Relaxed structures: Mg2VRh5B2

In Mg2VRh5B2, one V atom in 4 was replaced by Ti, Fe or Ta. All runs used one cell of 40 atoms, in which the atoms and the lattice relaxed.

Mg2VRh5B2 (P4/mbm), spin-polarized, relaxed in r2SCAN:
{"group": "P4/mbm", "cell": {"a": 9.381, "c": 2.888}, "sites": [["B", "4g", 0.1239, 0.3761, 0], ["Mg", "4g", 0.1765, 0.6765, 0], ["Rh", "2c", 0, 0.5, 0.5], ["Rh", "8j", 0.071, 0.2152, 0.5], ["V", "2a", 0, 0, 0]]}

Mg2VRh5B2 (P4/mbm), spin-polarized, relaxed in PBEsol:
{"group": "P4/mbm", "cell": {"a": 9.337, "c": 2.876}, "sites": [["B", "4g", 0.1239, 0.3761, 0], ["Mg", "4g", 0.1764, 0.6764, 0], ["Rh", "2c", 0, 0.5, 0.5], ["Rh", "8j", 0.0708, 0.2142, 0.5], ["V", "2a", 0, 0, 0]]}

Mg2VRh5B2 (P4/mbm), spin-polarized, relaxed in r2SCAN+rVV10:
{"group": "P4/mbm", "cell": {"a": 9.353, "c": 2.883}, "sites": [["B", "4g", 0.1239, 0.3761, 0], ["Mg", "4g", 0.1765, 0.6765, 0], ["Rh", "2c", 0, 0.5, 0.5], ["Rh", "8j", 0.071, 0.2148, 0.5], ["V", "2a", 0, 0, 0]]}

Mg2VRh5B2 (P4/mbm), spin-polarized, relaxed in HSE03 (doubtful):
{"group": "P4/mbm", "cell": {"a": 9.383, "c": 2.876}, "sites": [["B", "4g", 0.1238, 0.3762, 0], ["Mg", "4g", 0.1767, 0.6767, 0], ["Rh", "2c", 0, 0.5, 0.5], ["Rh", "8j", 0.071, 0.2171, 0.5], ["V", "2a", 0, 0, 0]]}

Mg2VRh5B2 (P4/mbm), spin-polarized, relaxed in HSE06 (doubtful):
{"group": "P4/mbm", "cell": {"a": 9.384, "c": 2.874}, "sites": [["B", "4g", 0.1238, 0.3762, 0], ["Mg", "4g", 0.1768, 0.6768, 0], ["Rh", "2c", 0, 0.5, 0.5], ["Rh", "8j", 0.0709, 0.2174, 0.5], ["V", "2a", 0, 0, 0]]}

Ti substituting for V in Mg2VRh5B2 (P4/mbm), 1 in 4, spin-polarized, relaxed in r2SCAN:
{"group": "P4/m", "cell": {"a": 9.373, "c": 5.809}, "sites": [["B", "4j", 0.1236, 0.3753, 0], ["B", "4k", 0.1244, 0.3776, 0.5], ["Mg", "4j", 0.1765, 0.6766, 0], ["Mg", "4k", 0.1774, 0.6751, 0.5], ["Rh", "4i", 0, 0.5, 0.2494], ["Rh", "8l", 0.0708, 0.2147, 0.253], ["Rh", "8l", 0.2848, 0.4287, 0.2496], ["Ti", "1a", 0, 0, 0], ["V", "1b", 0, 0, 0.5], ["V", "1c", 0.5, 0.5, 0], ["V", "1d", 0.5, 0.5, 0.5]]}

Ti substituting for V in Mg2VRh5B2 (P4/mbm), 1 in 4, spin-polarized, relaxed in PBEsol:
{"group": "P4/m", "cell": {"a": 9.332, "c": 5.783}, "sites": [["B", "4j", 0.1236, 0.3752, 0], ["B", "4k", 0.1243, 0.3775, 0.5], ["Mg", "4j", 0.1761, 0.6768, 0], ["Mg", "4k", 0.177, 0.6753, 0.5], ["Rh", "4i", 0, 0.5, 0.2494], ["Rh", "8l", 0.0712, 0.2145, 0.253], ["Rh", "8l", 0.286, 0.4295, 0.2496], ["Ti", "1a", 0, 0, 0], ["V", "1b", 0, 0, 0.5], ["V", "1c", 0.5, 0.5, 0], ["V", "1d", 0.5, 0.5, 0.5]]}

Ti substituting for V in Mg2VRh5B2 (P4/mbm), 1 in 4, spin-polarized, relaxed in r2SCAN+rVV10:
{"group": "P4/m", "cell": {"a": 9.346, "c": 5.797}, "sites": [["B", "4j", 0.1237, 0.3753, 0], ["B", "4k", 0.1245, 0.3776, 0.5], ["Mg", "4j", 0.1764, 0.6765, 0], ["Mg", "4k", 0.1773, 0.675, 0.5], ["Rh", "4i", 0, 0.5, 0.2494], ["Rh", "8l", 0.0708, 0.2144, 0.253], ["Rh", "8l", 0.2851, 0.4287, 0.2496], ["Ti", "1a", 0, 0, 0], ["V", "1b", 0, 0, 0.5], ["V", "1c", 0.5, 0.5, 0], ["V", "1d", 0.5, 0.5, 0.5]]}

Ti substituting for V in Mg2VRh5B2 (P4/mbm), 1 in 4, spin-polarized, relaxed in HSE03 (doubtful):
{"group": "P4/m", "cell": {"a": 9.367, "c": 5.779}, "sites": [["B", "4j", 0.124, 0.3757, 0], ["B", "4k", 0.1247, 0.378, 0.5], ["Mg", "4j", 0.1767, 0.6766, 0], ["Mg", "4k", 0.1775, 0.6754, 0.5], ["Rh", "4i", 0, 0.5, 0.2495], ["Rh", "8l", 0.0692, 0.2149, 0.2529], ["Rh", "8l", 0.2827, 0.4276, 0.2496], ["Ti", "1a", 0, 0, 0], ["V", "1b", 0, 0, 0.5], ["V", "1c", 0.5, 0.5, 0], ["V", "1d", 0.5, 0.5, 0.5]]}

Ti substituting for V in Mg2VRh5B2 (P4/mbm), 1 in 4, spin-polarized, relaxed in HSE06 (doubtful):
{"group": "P4/m", "cell": {"a": 9.362, "c": 5.774}, "sites": [["B", "4j", 0.124, 0.3757, 0], ["B", "4k", 0.1247, 0.378, 0.5], ["Mg", "4j", 0.1767, 0.6767, 0], ["Mg", "4k", 0.1775, 0.6754, 0.5], ["Rh", "4i", 0, 0.5, 0.2495], ["Rh", "8l", 0.0691, 0.2149, 0.2529], ["Rh", "8l", 0.2825, 0.4276, 0.2496], ["Ti", "1a", 0, 0, 0], ["V", "1b", 0, 0, 0.5], ["V", "1c", 0.5, 0.5, 0], ["V", "1d", 0.5, 0.5, 0.5]]}

Fe substituting for V in Mg2VRh5B2 (P4/mbm), 1 in 4, spin-polarized, relaxed in r2SCAN:
{"group": "P4/m", "cell": {"a": 9.363, "c": 5.787}, "sites": [["B", "4j", 0.1233, 0.3751, 0], ["B", "4k", 0.1227, 0.3733, 0.5], ["Fe", "1a", 0, 0, 0], ["Mg", "4j", 0.1765, 0.6768, 0], ["Mg", "4k", 0.1767, 0.6757, 0.5], ["Rh", "4i", 0, 0.5, 0.2493], ["Rh", "8l", 0.0706, 0.2143, 0.2517], ["Rh", "8l", 0.2847, 0.4288, 0.2499], ["V", "1b", 0, 0, 0.5], ["V", "1c", 0.5, 0.5, 0], ["V", "1d", 0.5, 0.5, 0.5]]}

Fe substituting for V in Mg2VRh5B2 (P4/mbm), 1 in 4, spin-polarized, relaxed in PBEsol:
{"group": "P4/m", "cell": {"a": 9.326, "c": 5.752}, "sites": [["B", "4j", 0.1233, 0.3755, 0], ["B", "4k", 0.1226, 0.373, 0.5], ["Fe", "1a", 0, 0, 0], ["Mg", "4j", 0.1761, 0.6769, 0], ["Mg", "4k", 0.1759, 0.6765, 0.5], ["Rh", "4i", 0, 0.5, 0.2496], ["Rh", "8l", 0.0711, 0.2142, 0.2505], ["Rh", "8l", 0.2859, 0.4297, 0.25], ["V", "1b", 0, 0, 0.5], ["V", "1c", 0.5, 0.5, 0], ["V", "1d", 0.5, 0.5, 0.5]]}

Fe substituting for V in Mg2VRh5B2 (P4/mbm), 1 in 4, spin-polarized, relaxed in r2SCAN+rVV10:
{"group": "P4/m", "cell": {"a": 9.334, "c": 5.776}, "sites": [["B", "4j", 0.1233, 0.375, 0], ["B", "4k", 0.1227, 0.3732, 0.5], ["Fe", "1a", 0, 0, 0], ["Mg", "4j", 0.1763, 0.6768, 0], ["Mg", "4k", 0.1765, 0.6757, 0.5], ["Rh", "4i", 0, 0.5, 0.2493], ["Rh", "8l", 0.0707, 0.214, 0.2517], ["Rh", "8l", 0.2852, 0.4289, 0.2499], ["V", "1b", 0, 0, 0.5], ["V", "1c", 0.5, 0.5, 0], ["V", "1d", 0.5, 0.5, 0.5]]}

Fe substituting for V in Mg2VRh5B2 (P4/mbm), 1 in 4, spin-polarized, relaxed in HSE03:
{"group": "P4/m", "cell": {"a": 9.34, "c": 5.776}, "sites": [["B", "4j", 0.1243, 0.3754, 0], ["B", "4k", 0.1222, 0.3739, 0.5], ["Fe", "1a", 0, 0, 0], ["Mg", "4j", 0.1761, 0.6768, 0], ["Mg", "4k", 0.1765, 0.6758, 0.5], ["Rh", "4i", 0, 0.5, 0.2494], ["Rh", "8l", 0.0716, 0.2154, 0.2521], ["Rh", "8l", 0.2849, 0.4292, 0.2497], ["V", "1b", 0, 0, 0.5], ["V", "1c", 0.5, 0.5, 0], ["V", "1d", 0.5, 0.5, 0.5]]}

Fe substituting for V in Mg2VRh5B2 (P4/mbm), 1 in 4, spin-polarized, relaxed in HSE06:
{"group": "P4/m", "cell": {"a": 9.335, "c": 5.771}, "sites": [["B", "4j", 0.1243, 0.3755, 0], ["B", "4k", 0.1221, 0.3739, 0.5], ["Fe", "1a", 0, 0, 0], ["Mg", "4j", 0.1761, 0.6767, 0], ["Mg", "4k", 0.1764, 0.6759, 0.5], ["Rh", "4i", 0, 0.5, 0.2494], ["Rh", "8l", 0.0716, 0.2154, 0.2519], ["Rh", "8l", 0.2849, 0.4293, 0.2497], ["V", "1b", 0, 0, 0.5], ["V", "1c", 0.5, 0.5, 0], ["V", "1d", 0.5, 0.5, 0.5]]}

Ta substituting for V in Mg2VRh5B2 (P4/mbm), 1 in 4, spin-polarized, relaxed in r2SCAN:
{"group": "P4/m", "cell": {"a": 9.421, "c": 5.804}, "sites": [["B", "4j", 0.1248, 0.3772, 0], ["B", "4k", 0.1259, 0.3812, 0.5], ["Mg", "4j", 0.1771, 0.6764, 0], ["Mg", "4k", 0.1777, 0.6756, 0.5], ["Rh", "4i", 0, 0.5, 0.2495], ["Rh", "8l", 0.0733, 0.2186, 0.253], ["Rh", "8l", 0.2852, 0.4308, 0.2495], ["Ta", "1a", 0, 0, 0], ["V", "1b", 0, 0, 0.5], ["V", "1c", 0.5, 0.5, 0], ["V", "1d", 0.5, 0.5, 0.5]]}

Ta substituting for V in Mg2VRh5B2 (P4/mbm), 1 in 4, spin-polarized, relaxed in PBEsol:
{"group": "P4/m", "cell": {"a": 9.374, "c": 5.782}, "sites": [["B", "4j", 0.1247, 0.3773, 0], ["B", "4k", 0.1259, 0.3811, 0.5], ["Mg", "4j", 0.1767, 0.6764, 0], ["Mg", "4k", 0.1774, 0.6752, 0.5], ["Rh", "4i", 0, 0.5, 0.2492], ["Rh", "8l", 0.0728, 0.2175, 0.2538], ["Rh", "8l", 0.2862, 0.4307, 0.2494], ["Ta", "1a", 0, 0, 0], ["V", "1b", 0, 0, 0.5], ["V", "1c", 0.5, 0.5, 0], ["V", "1d", 0.5, 0.5, 0.5]]}

Ta substituting for V in Mg2VRh5B2 (P4/mbm), 1 in 4, spin-polarized, relaxed in r2SCAN+rVV10:
{"group": "P4/m", "cell": {"a": 9.392, "c": 5.792}, "sites": [["B", "4j", 0.1248, 0.3772, 0], ["B", "4k", 0.126, 0.3811, 0.5], ["Mg", "4j", 0.1769, 0.6764, 0], ["Mg", "4k", 0.1776, 0.6755, 0.5], ["Rh", "4i", 0, 0.5, 0.2494], ["Rh", "8l", 0.0731, 0.2182, 0.2532], ["Rh", "8l", 0.2855, 0.4308, 0.2495], ["Ta", "1a", 0, 0, 0], ["V", "1b", 0, 0, 0.5], ["V", "1c", 0.5, 0.5, 0], ["V", "1d", 0.5, 0.5, 0.5]]}

Ta substituting for V in Mg2VRh5B2 (P4/mbm), 1 in 4, spin-polarized, relaxed in HSE03 (doubtful):
{"group": "P4/m", "cell": {"a": 9.425, "c": 5.777}, "sites": [["B", "4j", 0.1236, 0.3764, 0], ["B", "4k", 0.1267, 0.3817, 0.5], ["Mg", "4j", 0.1769, 0.6767, 0], ["Mg", "4k", 0.1777, 0.6762, 0.5], ["Rh", "4i", 0, 0.5, 0.2498], ["Rh", "8l", 0.0737, 0.2208, 0.2521], ["Rh", "8l", 0.2837, 0.4317, 0.2492], ["Ta", "1a", 0, 0, 0], ["V", "1b", 0, 0, 0.5], ["V", "1c", 0.5, 0.5, 0], ["V", "1d", 0.5, 0.5, 0.5]]}
